Relaxed surfaces of SiV3TaTe4 (Ama2)

Miller indices refer to the conventional cell with roughly a = 4.7 Å, b = 14.1 Å, c = 14.1 Å. A slab's termination, or an adsorbate's site, needn't be the most stable one. Unless it was free, the lattice is the bulk crystal's, which may come from another functional.

A (011) slab (2 Si, 2 Ta, 8 Te and 6 V atoms), relaxed in RPBE with the first 10 atoms held:
18
Lattice="4.6208 0 0 0 10.1828 0 0 0 22.1261" pbc="T T F"
Te 1.155 8.991 6.177
Te 3.466 1.692 6.28
V 3.466 9.53 7.682
V 1.155 0.994 7.802
Te 3.466 6.846 8.032
Te 1.155 3.681 8.546
V 1.155 8.231 8.801
Ta 3.466 2.174 9.084
Si 0 0 9.77
Si 2.31 0 9.77
V 3.466 8.091 10.467
V 1.155 1.963 10.79
Te 1.155 6.504 10.903
Te 3.466 3.407 11.611
Ta 1.155 9.168 11.824
V 3.466 0.683 11.886
Te 3.466 8.406 13.265
Te 1.155 1.285 13.454

A (011) slab with H added as an adsorbate (1 H, 4 Si, 4 Ta, 16 Te and 12 V atoms), relaxed in RPBE with the first 20 atoms held:
37
Lattice="9.2416 0 0 0 10.1828 0 0 0 22.1261" pbc="T T F"
Te 1.155 8.991 6.177
Te 5.776 8.991 6.177
Te 3.466 1.692 6.28
Te 8.086 1.692 6.28
V 3.466 9.53 7.682
V 8.086 9.53 7.682
V 1.155 0.994 7.802
V 5.776 0.994 7.802
Te 3.466 6.846 8.032
Te 8.086 6.846 8.032
Te 1.155 3.681 8.546
Te 5.776 3.681 8.546
V 1.155 8.231 8.801
V 5.776 8.231 8.801
Ta 3.466 2.174 9.084
Ta 8.086 2.174 9.084
Si 0 0 9.77
Si 2.31 0 9.77
Si 4.621 0 9.77
Si 6.931 0 9.77
V 3.465 8.09 10.465
V 8.086 8.098 10.482
V 1.159 1.959 10.788
V 5.773 1.959 10.789
Te 1.155 6.506 10.9
Te 5.776 6.506 10.9
Te 3.466 3.418 11.612
Te 8.086 3.422 11.604
V 3.465 0.668 11.833
Ta 1.16 9.17 11.825
Ta 5.771 9.171 11.826
V 8.087 0.701 11.949
Te 3.466 8.393 13.264
Te 8.087 8.403 13.281
Te 1.177 1.299 13.446
Te 5.755 1.3 13.446
H 8.086 1.276 13.557

A (011) slab with H added as an adsorbate (1 H, 4 Si, 4 Ta, 16 Te and 12 V atoms), relaxed in RPBE with the first 20 atoms held:
37
Lattice="9.2416 0 0 0 10.1828 0 0 0 22.1261" pbc="T T F"
Te 1.155 8.991 6.177
Te 5.776 8.991 6.177
Te 3.466 1.692 6.28
Te 8.086 1.692 6.28
V 3.466 9.53 7.682
V 8.086 9.53 7.682
V 1.155 0.994 7.802
V 5.776 0.994 7.802
Te 3.466 6.846 8.032
Te 8.086 6.846 8.032
Te 1.155 3.681 8.546
Te 5.776 3.681 8.546
V 1.155 8.231 8.801
V 5.776 8.231 8.801
Ta 3.466 2.174 9.084
Ta 8.086 2.174 9.084
Si 0 0 9.77
Si 2.31 0 9.77
Si 4.621 0 9.77
Si 6.931 0 9.77
V 3.468 8.091 10.47
V 8.084 8.091 10.471
V 5.776 1.921 10.77
V 1.155 2.017 10.822
Te 1.155 6.525 10.91
Te 5.776 6.509 10.907
Te 3.484 3.401 11.622
Te 8.068 3.401 11.623
H 1.156 3.509 11.629
Ta 1.155 9.193 11.84
Ta 5.776 9.176 11.827
V 3.47 0.687 11.884
V 8.083 0.688 11.884
Te 3.469 8.408 13.265
Te 8.083 8.409 13.265
Te 1.155 1.285 13.484
Te 5.776 1.293 13.467

A (011) slab with S added as an adsorbate (1 S, 4 Si, 4 Ta, 16 Te and 12 V atoms), relaxed in RPBE with the first 20 atoms held:
37
Lattice="9.2416 0 0 0 10.1828 0 0 0 22.1261" pbc="T T F"
Te 1.155 1.289 6.182
Te 5.776 1.289 6.182
Te 3.466 8.409 6.369
Te 8.086 8.409 6.369
V 3.466 0.686 7.746
V 8.086 0.686 7.746
Ta 1.155 9.169 7.806
Ta 5.776 9.169 7.806
Te 3.466 3.41 8.018
Te 8.086 3.41 8.018
Te 1.155 6.505 8.723
Te 5.776 6.505 8.723
V 1.155 1.969 8.853
V 5.776 1.969 8.853
V 3.466 8.09 9.177
V 8.086 8.09 9.177
Si 0 0 9.856
Si 2.31 0 9.856
Si 4.621 0 9.856
Si 6.931 0 9.856
Ta 3.498 2.169 10.552
Ta 8.13 2.205 10.621
V 5.768 8.216 10.827
Te 1.263 3.816 10.854
V 1.154 8.261 10.854
Te 5.814 3.613 11.177
Te 3.433 6.836 11.584
Te 8.1 6.865 11.602
V 1.192 1.082 11.78
V 5.708 0.887 11.864
V 3.411 9.531 11.937
V 8.048 9.529 11.999
S 8.978 2.62 12.988
Te 3.453 1.7 13.342
Te 5.585 8.76 13.465
Te 1.109 9.108 13.461
Te 7.32 1.053 14.048

A (011) slab with S added as an adsorbate (1 S, 4 Si, 4 Ta, 16 Te and 12 V atoms), relaxed in RPBE with the first 20 atoms held:
37
Lattice="9.2416 0 0 0 10.1828 0 0 0 22.1261" pbc="T T F"
Te 1.155 8.991 6.177
Te 5.776 8.991 6.177
Te 3.466 1.692 6.28
Te 8.086 1.692 6.28
V 3.466 9.53 7.682
V 8.086 9.53 7.682
V 1.155 0.994 7.802
V 5.776 0.994 7.802
Te 3.466 6.846 8.032
Te 8.086 6.846 8.032
Te 1.155 3.681 8.546
Te 5.776 3.681 8.546
V 1.155 8.231 8.801
V 5.776 8.231 8.801
Ta 3.466 2.174 9.084
Ta 8.086 2.174 9.084
Si 0 0 9.77
Si 2.31 0 9.77
Si 4.621 0 9.77
Si 6.931 0 9.77
V 8.085 8.073 10.443
V 3.46 8.12 10.48
V 5.816 1.95 10.788
V 1.192 2.003 10.811
Te 5.75 6.496 10.868
Te 1.171 6.584 10.951
Te 3.648 3.58 11.486
Te 8.121 3.322 11.67
V 3.53 0.778 11.838
Ta 5.736 9.159 11.814
V 8.037 0.581 11.917
Ta 1.109 9.237 11.926
Te 7.942 8.107 13.177
Te 3.429 8.537 13.301
Te 5.782 1.261 13.457
Te 1.868 2.143 13.5
S 0.205 0.324 13.924

A (011) slab with S added as an adsorbate (1 S, 4 Si, 4 Ta, 16 Te and 12 V atoms), relaxed in RPBE with the first 20 atoms held:
37
Lattice="9.2416 0 0 0 10.1828 0 0 0 22.1261" pbc="T T F"
Te 1.155 1.289 6.182
Te 5.776 1.289 6.182
Te 3.466 8.409 6.369
Te 8.086 8.409 6.369
V 3.466 0.686 7.746
V 8.086 0.686 7.746
Ta 1.155 9.169 7.806
Ta 5.776 9.169 7.806
Te 3.466 3.41 8.018
Te 8.086 3.41 8.018
Te 1.155 6.505 8.723
Te 5.776 6.505 8.723
V 1.155 1.969 8.853
V 5.776 1.969 8.853
V 3.466 8.09 9.177
V 8.086 8.09 9.177
Si 0 0 9.856
Si 2.31 0 9.856
Si 4.621 0 9.856
Si 6.931 0 9.856
Ta 8.122 2.166 10.549
Ta 3.496 2.206 10.602
V 1.147 8.214 10.822
Te 5.877 3.804 10.892
V 5.777 8.263 10.857
Te 1.185 3.619 11.163
Te 8.05 6.836 11.581
Te 3.486 6.878 11.608
V 5.829 1.067 11.784
V 1.107 0.881 11.868
V 8.038 9.536 11.936
V 3.411 9.548 12.004
Te 8.096 1.698 13.345
Te 4.279 2.724 13.352
Te 0.953 8.742 13.452
Te 5.716 9.114 13.468
S 2.614 0.854 13.72

A (011) slab (4 Si, 4 Ta, 16 Te and 12 V atoms), relaxed in RPBE with the first 20 atoms held:
36
Lattice="9.2416 0 0 0 10.1828 0 0 0 22.1261" pbc="T T F"
Te 1.155 1.289 6.182
Te 5.776 1.289 6.182
Te 3.466 8.409 6.369
Te 8.086 8.409 6.369
V 3.466 0.686 7.746
V 8.086 0.686 7.746
Ta 1.155 9.169 7.806
Ta 5.776 9.169 7.806
Te 3.466 3.41 8.018
Te 8.086 3.41 8.018
Te 1.155 6.505 8.723
Te 5.776 6.505 8.723
V 1.155 1.969 8.853
V 5.776 1.969 8.853
V 3.466 8.09 9.177
V 8.086 8.09 9.177
Si 0 0 9.856
Si 2.31 0 9.856
Si 4.621 0 9.856
Si 6.931 0 9.856
Ta 3.466 2.173 10.559
Ta 8.087 2.172 10.558
V 1.154 8.236 10.842
V 5.775 8.236 10.843
Te 1.155 3.679 11.079
Te 5.776 3.68 11.079
Te 3.464 6.847 11.594
Te 8.084 6.847 11.595
V 1.155 0.994 11.83
V 5.776 0.995 11.83
V 3.464 9.53 11.948
V 8.085 9.53 11.949
Te 3.463 1.69 13.357
Te 8.088 1.689 13.356
Te 1.153 8.993 13.46
Te 5.775 8.998 13.46
